Relaxed point defects in TaNb3N4 (P-6m2)

Each is one defect in a periodic cell, named by the atoms that it adds and removes. Nearby atoms may have rearranged, and its site needn't be the most stable one. Unless it was free, the lattice is the bulk crystal's, which may come from another functional.

One N vacancy (N47Nb36Ta12), relaxed in r2SCAN:
95
Lattice="-8.8458 -5.1071 0 8.8458 -5.1071 0 0 0 11.5179" pbc="T T T"
Ta -2.949 -5.106 0
Ta 2.949 -5.106 0
Ta -4.422 -2.553 0
Ta -1.475 -2.555 0
Ta 1.475 -2.555 0
Ta 4.422 -2.553 0
N 0 -8.512 1.412
N -4.426 -5.957 1.427
N -1.478 -5.957 1.425
N 1.478 -5.957 1.425
N 4.426 -5.957 1.427
N -5.894 -3.402 1.425
N -2.949 -3.405 1.431
N 0 -3.408 1.427
N 2.949 -3.405 1.431
N 5.894 -3.402 1.425
N -1.474 -0.855 1.425
N 1.474 -0.855 1.425
Nb -1.48 -7.658 2.861
Nb 1.48 -7.658 2.861
Nb -5.904 -5.103 2.883
Nb -2.949 -5.107 2.881
Nb 0 -5.115 2.883
Nb 2.949 -5.107 2.881
Nb 5.904 -5.103 2.883
Nb -4.423 -2.554 2.881
Nb -1.475 -2.554 2.881
Nb 1.475 -2.554 2.881
Nb 4.423 -2.554 2.881
Nb 0 -0.006 2.861
N -2.931 -8.51 4.318
N 2.931 -8.51 4.318
N -4.425 -5.957 4.318
N -1.467 -5.974 4.318
N 1.467 -5.974 4.318
N 4.425 -5.957 4.318
N -7.381 -5.944 4.318
N 7.381 -5.944 4.318
N -2.949 -3.405 4.318
N 0 -3.407 4.318
N 2.949 -3.405 4.318
Nb -1.48 -7.658 5.778
Nb 1.48 -7.658 5.778
Nb -5.905 -5.103 5.757
Nb -2.949 -5.107 5.758
Nb 0 -5.116 5.757
Nb 2.949 -5.107 5.758
Nb 5.905 -5.103 5.757
Nb -4.422 -2.554 5.758
Nb -1.475 -2.554 5.758
Nb 1.475 -2.554 5.758
Nb 4.422 -2.554 5.758
Nb 0 -0.006 5.778
N 0 -8.512 7.215
N -4.426 -5.957 7.199
N -1.478 -5.957 7.199
N 1.478 -5.957 7.199
N 4.426 -5.957 7.199
N -5.894 -3.403 7.199
N -2.949 -3.405 7.194
N 0 -3.408 7.199
N 2.949 -3.405 7.194
N 5.894 -3.403 7.199
N -1.474 -0.855 7.199
N 1.474 -0.855 7.199
Nb -1.474 -7.661 8.639
Nb 1.474 -7.661 8.639
Nb -5.896 -5.108 8.64
Nb -2.95 -5.106 8.637
Nb 0 -5.106 8.64
Nb 2.95 -5.106 8.637
Nb 5.896 -5.108 8.64
Nb -4.422 -2.553 8.637
Nb -1.474 -2.555 8.637
Nb 1.474 -2.555 8.637
Nb 4.422 -2.553 8.637
Nb 0 0.001 8.639
N 0 -8.512 10.091
N -4.423 -5.958 10.092
N -1.475 -5.958 10.092
N 1.475 -5.958 10.092
N 4.423 -5.958 10.092
N -5.896 -3.404 10.092
N -2.949 -3.405 10.092
N 0 -3.404 10.092
N 2.949 -3.405 10.092
N 5.896 -3.404 10.092
N -1.474 -0.852 10.092
N 1.474 -0.852 10.092
Ta -1.473 -7.661 11.516
Ta 1.473 -7.661 11.516
Ta -5.896 -5.108 11.515
Ta 0 -5.106 11.515
Ta 5.896 -5.108 11.515
Ta 0 0.001 11.516
